Relaxed structures from a DFT study of AlH3I adsorbed on Mo(110)

They can include metastable forms and reference structures, such as a clean host or a free molecule. Learned potentials proposed many of the starting structures, and made any amorphous part.

A slab (AlH3IMo64), relaxed in rev-vdW-DF2 with the first 32 atoms held:
69
Lattice="10.9074 0 0 -3.6358 10.2836 0 0 0 22.5" pbc="T T F"
Mo 0 0 6
Mo 2.727 0 6
Mo 5.454 0 6
Mo 8.181 0 6
Mo -0.909 2.571 6
Mo 1.818 2.571 6
Mo 4.545 2.571 6
Mo 7.272 2.571 6
Mo -1.818 5.142 6
Mo 0.909 5.142 6
Mo 3.636 5.142 6
Mo 6.363 5.142 6
Mo -2.727 7.713 6
Mo 0 7.713 6
Mo 2.727 7.713 6
Mo 5.454 7.713 6
Mo 0.909 1.285 8.226
Mo 3.636 1.285 8.226
Mo 6.363 1.285 8.226
Mo 9.089 1.285 8.226
Mo 0 3.856 8.226
Mo 2.727 3.856 8.226
Mo 5.454 3.856 8.226
Mo 8.181 3.856 8.226
Mo -0.909 6.427 8.226
Mo 1.818 6.427 8.226
Mo 4.545 6.427 8.226
Mo 7.272 6.427 8.226
Mo -1.818 8.998 8.226
Mo 0.909 8.998 8.226
Mo 3.636 8.998 8.226
Mo 6.363 8.998 8.226
Mo 8.185 0.022 10.443
Mo 9.991 2.557 10.45
Mo 0.898 5.137 10.448
Mo 6.356 5.142 10.448
Mo 5.457 0.003 10.462
Mo 1.82 2.569 10.468
Mo 4.542 2.577 10.46
Mo 7.261 2.574 10.456
Mo 3.627 5.147 10.483
Mo 9.083 5.136 10.458
Mo -2.722 7.707 10.456
Mo 0.003 7.707 10.477
Mo 2.74 7.725 10.454
Mo 5.45 7.718 10.475
Mo -3.63 10.272 10.459
Mo -0.905 10.276 10.452
Mo 0.941 1.254 12.613
Mo 3.658 1.274 12.607
Mo 6.374 1.282 12.609
Mo 9.088 1.293 12.581
Mo -0.027 3.816 12.64
Mo 5.435 3.85 12.618
Mo 8.148 3.88 12.605
Mo 4.644 6.366 12.648
Mo 7.274 6.446 12.607
Mo 1.844 6.486 12.65
Mo -1.812 8.991 12.626
Mo 0.84 9.047 12.618
Mo 3.605 9.045 12.607
Mo 6.383 9.011 12.586
Mo 2.731 3.832 12.653
Mo -0.921 6.449 12.661
H 1.194 2.918 13.787
H -1.26 4.691 13.802
Al 0.812 5.252 14.677
I 3.365 7.446 14.904
H 0.801 5.119 16.262

A slab (AlH3IMo64), relaxed in rev-vdW-DF2 with the first 32 atoms held:
69
Lattice="10.9074 0 0 -3.6358 10.2836 0 0 0 22.5" pbc="T T F"
Mo 0 0 6
Mo 2.727 0 6
Mo 5.454 0 6
Mo 8.181 0 6
Mo -0.909 2.571 6
Mo 1.818 2.571 6
Mo 4.545 2.571 6
Mo 7.272 2.571 6
Mo -1.818 5.142 6
Mo 0.909 5.142 6
Mo 3.636 5.142 6
Mo 6.363 5.142 6
Mo -2.727 7.713 6
Mo 0 7.713 6
Mo 2.727 7.713 6
Mo 5.454 7.713 6
Mo 0.909 1.285 8.226
Mo 3.636 1.285 8.226
Mo 6.363 1.285 8.226
Mo 9.089 1.285 8.226
Mo 0 3.856 8.226
Mo 2.727 3.856 8.226
Mo 5.454 3.856 8.226
Mo 8.181 3.856 8.226
Mo -0.909 6.427 8.226
Mo 1.818 6.427 8.226
Mo 4.545 6.427 8.226
Mo 7.272 6.427 8.226
Mo -1.818 8.998 8.226
Mo 0.909 8.998 8.226
Mo 3.636 8.998 8.226
Mo 6.363 8.998 8.226
Mo 5.441 0.009 10.441
Mo 7.257 2.565 10.441
Mo 0.001 7.729 10.441
Mo 0.004 0 10.455
Mo 8.186 0 10.478
Mo 1.818 2.571 10.467
Mo 4.547 2.573 10.465
Mo 9.992 2.574 10.479
Mo -1.81 5.136 10.463
Mo 0.904 5.147 10.479
Mo 3.637 5.138 10.454
Mo 6.355 5.127 10.461
Mo -2.716 7.725 10.461
Mo 2.729 7.708 10.478
Mo 5.465 7.705 10.452
Mo -0.91 10.281 10.465
Mo 0.902 1.277 12.609
Mo 3.641 1.281 12.587
Mo 6.352 1.297 12.617
Mo 9.083 1.286 12.592
Mo 0.091 3.792 12.641
Mo 5.475 3.848 12.599
Mo 2.733 3.866 12.609
Mo 8.168 3.855 12.647
Mo -0.913 6.44 12.647
Mo 1.816 6.432 12.592
Mo 7.325 6.39 12.574
Mo -1.803 8.98 12.599
Mo 0.894 9.005 12.617
Mo 3.504 9.091 12.565
Mo 4.529 6.398 12.716
Mo 6.384 9.024 12.716
H 4.824 8.159 13.526
H 4.52 6.436 14.61
H 6.347 9.017 14.611
Al 6.165 7.209 14.746
I -1.207 4.711 14.928

A slab (AlH3IMo64), relaxed in rev-vdW-DF2 with the first 32 atoms held:
69
Lattice="10.9074 0 0 -3.6358 10.2836 0 0 0 22.5" pbc="T T F"
Mo 0 0 6
Mo 2.727 0 6
Mo 5.454 0 6
Mo 8.181 0 6
Mo -0.909 2.571 6
Mo 1.818 2.571 6
Mo 4.545 2.571 6
Mo 7.272 2.571 6
Mo -1.818 5.142 6
Mo 0.909 5.142 6
Mo 3.636 5.142 6
Mo 6.363 5.142 6
Mo -2.727 7.713 6
Mo 0 7.713 6
Mo 2.727 7.713 6
Mo 5.454 7.713 6
Mo 0.909 1.285 8.226
Mo 3.636 1.285 8.226
Mo 6.363 1.285 8.226
Mo 9.089 1.285 8.226
Mo 0 3.856 8.226
Mo 2.727 3.856 8.226
Mo 5.454 3.856 8.226
Mo 8.181 3.856 8.226
Mo -0.909 6.427 8.226
Mo 1.818 6.427 8.226
Mo 4.545 6.427 8.226
Mo 7.272 6.427 8.226
Mo -1.818 8.998 8.226
Mo 0.909 8.998 8.226
Mo 3.636 8.998 8.226
Mo 6.363 8.998 8.226
Mo 4.548 2.594 10.441
Mo 3.649 5.148 10.449
Mo 8.17 7.701 10.438
Mo 2.715 0.005 10.46
Mo -0.899 2.563 10.473
Mo 1.815 2.576 10.483
Mo 7.28 2.574 10.455
Mo -1.815 5.135 10.452
Mo 0.919 5.133 10.472
Mo 6.365 5.142 10.459
Mo -0.002 7.708 10.459
Mo 2.726 7.712 10.47
Mo 5.451 7.716 10.464
Mo 1.823 10.282 10.465
Mo 4.55 10.283 10.461
Mo 7.269 10.276 10.46
Mo 3.697 1.309 12.598
Mo 6.395 1.259 12.616
Mo 9.072 1.274 12.602
Mo -0.085 3.915 12.64
Mo 5.425 3.86 12.599
Mo 8.176 3.85 12.598
Mo -0.882 6.426 12.612
Mo 1.841 6.434 12.586
Mo 4.568 6.419 12.614
Mo 7.258 6.447 12.585
Mo -1.865 8.972 12.61
Mo 3.654 8.98 12.611
Mo 6.355 9.01 12.622
Mo 0.915 1.28 12.701
Mo 2.763 3.822 12.666
Mo 0.936 8.977 12.671
H 4.906 0.437 13.782
H -0.629 8.135 13.799
Al 2.515 0.096 14.673
I 1.182 3.198 14.982
H 2.796 0.032 16.238

A slab (AlH3IMo64), relaxed in rev-vdW-DF2 with the first 32 atoms held:
69
Lattice="10.9074 0 0 -3.6358 10.2836 0 0 0 22.5" pbc="T T F"
Mo 0 0 6
Mo 2.727 0 6
Mo 5.454 0 6
Mo 8.181 0 6
Mo -0.909 2.571 6
Mo 1.818 2.571 6
Mo 4.545 2.571 6
Mo 7.272 2.571 6
Mo -1.818 5.142 6
Mo 0.909 5.142 6
Mo 3.636 5.142 6
Mo 6.363 5.142 6
Mo -2.727 7.713 6
Mo 0 7.713 6
Mo 2.727 7.713 6
Mo 5.454 7.713 6
Mo 0.909 1.285 8.226
Mo 3.636 1.285 8.226
Mo 6.363 1.285 8.226
Mo 9.089 1.285 8.226
Mo 0 3.856 8.226
Mo 2.727 3.856 8.226
Mo 5.454 3.856 8.226
Mo 8.181 3.856 8.226
Mo -0.909 6.427 8.226
Mo 1.818 6.427 8.226
Mo 4.545 6.427 8.226
Mo 7.272 6.427 8.226
Mo -1.818 8.998 8.226
Mo 0.909 8.998 8.226
Mo 3.636 8.998 8.226
Mo 6.363 8.998 8.226
Mo 10.905 0.002 10.443
Mo 1.839 2.599 10.437
Mo 5.434 7.684 10.436
Mo 2.718 0.009 10.466
Mo -0.897 2.569 10.469
Mo 4.553 2.566 10.468
Mo 7.289 2.559 10.477
Mo -1.816 5.142 10.458
Mo 0.901 5.149 10.467
Mo 3.635 5.142 10.473
Mo 6.37 5.136 10.468
Mo -0.015 7.723 10.473
Mo 2.717 7.717 10.467
Mo 8.17 7.718 10.466
Mo 1.819 10.282 10.458
Mo 4.55 10.273 10.468
Mo 0.957 1.343 12.59
Mo 3.677 1.296 12.597
Mo 6.362 1.28 12.618
Mo -0.01 3.893 12.599
Mo 2.737 3.871 12.589
Mo 5.457 3.854 12.607
Mo 8.185 3.858 12.617
Mo -0.913 6.421 12.607
Mo 1.817 6.428 12.605
Mo 4.534 6.412 12.59
Mo 7.275 6.385 12.598
Mo 6.324 8.933 12.589
Mo 0.912 9.004 12.607
Mo 3.599 8.995 12.599
Mo 9.048 1.314 12.717
Mo -1.806 8.989 12.692
H 0.955 1.494 14.433
H 6.185 8.882 14.432
Al 10.762 0.102 14.576
H 9.292 1.141 14.605
I -1.718 8.936 15.598

A slab (AlH3IMo64), relaxed in rev-vdW-DF2 with the first 32 atoms held:
69
Lattice="10.9074 0 0 -3.6358 10.2836 0 0 0 22.5" pbc="T T F"
Mo 0 0 6
Mo 2.727 0 6
Mo 5.454 0 6
Mo 8.181 0 6
Mo -0.909 2.571 6
Mo 1.818 2.571 6
Mo 4.545 2.571 6
Mo 7.272 2.571 6
Mo -1.818 5.142 6
Mo 0.909 5.142 6
Mo 3.636 5.142 6
Mo 6.363 5.142 6
Mo -2.727 7.713 6
Mo 0 7.713 6
Mo 2.727 7.713 6
Mo 5.454 7.713 6
Mo 0.909 1.285 8.226
Mo 3.636 1.285 8.226
Mo 6.363 1.285 8.226
Mo 9.089 1.285 8.226
Mo 0 3.856 8.226
Mo 2.727 3.856 8.226
Mo 5.454 3.856 8.226
Mo 8.181 3.856 8.226
Mo -0.909 6.427 8.226
Mo 1.818 6.427 8.226
Mo 4.545 6.427 8.226
Mo 7.272 6.427 8.226
Mo -1.818 8.998 8.226
Mo 0.909 8.998 8.226
Mo 3.636 8.998 8.226
Mo 6.363 8.998 8.226
Mo 2.748 0.015 10.442
Mo 4.55 2.553 10.435
Mo -2.729 7.721 10.445
Mo 0.013 0.017 10.457
Mo 1.813 2.574 10.477
Mo 7.267 2.569 10.459
Mo 9.988 2.576 10.457
Mo 0.904 5.147 10.462
Mo 3.638 5.131 10.479
Mo 6.355 5.129 10.462
Mo 9.082 5.151 10.47
Mo -0.002 7.71 10.461
Mo 2.729 7.714 10.456
Mo 5.457 7.695 10.464
Mo 1.826 10.28 10.454
Mo 4.553 10.275 10.464
Mo 0.865 1.31 12.615
Mo 3.655 1.257 12.595
Mo 6.35 1.29 12.604
Mo 9.079 1.299 12.612
Mo 2.707 3.848 12.594
Mo 5.479 3.814 12.608
Mo 8.245 3.804 12.622
Mo -0.012 3.877 12.61
Mo 1.799 6.412 12.615
Mo 7.302 6.384 12.642
Mo 4.454 6.478 12.628
Mo -1.751 9.017 12.607
Mo 0.958 8.961 12.607
Mo 3.622 8.999 12.624
Mo -0.928 6.446 12.65
Mo 6.32 9.028 12.669
H 2.187 0.361 13.701
H 6.207 9.032 14.493
Al 7.806 8.157 14.718
I 5.797 5.43 14.893
H 7.971 8.011 16.293
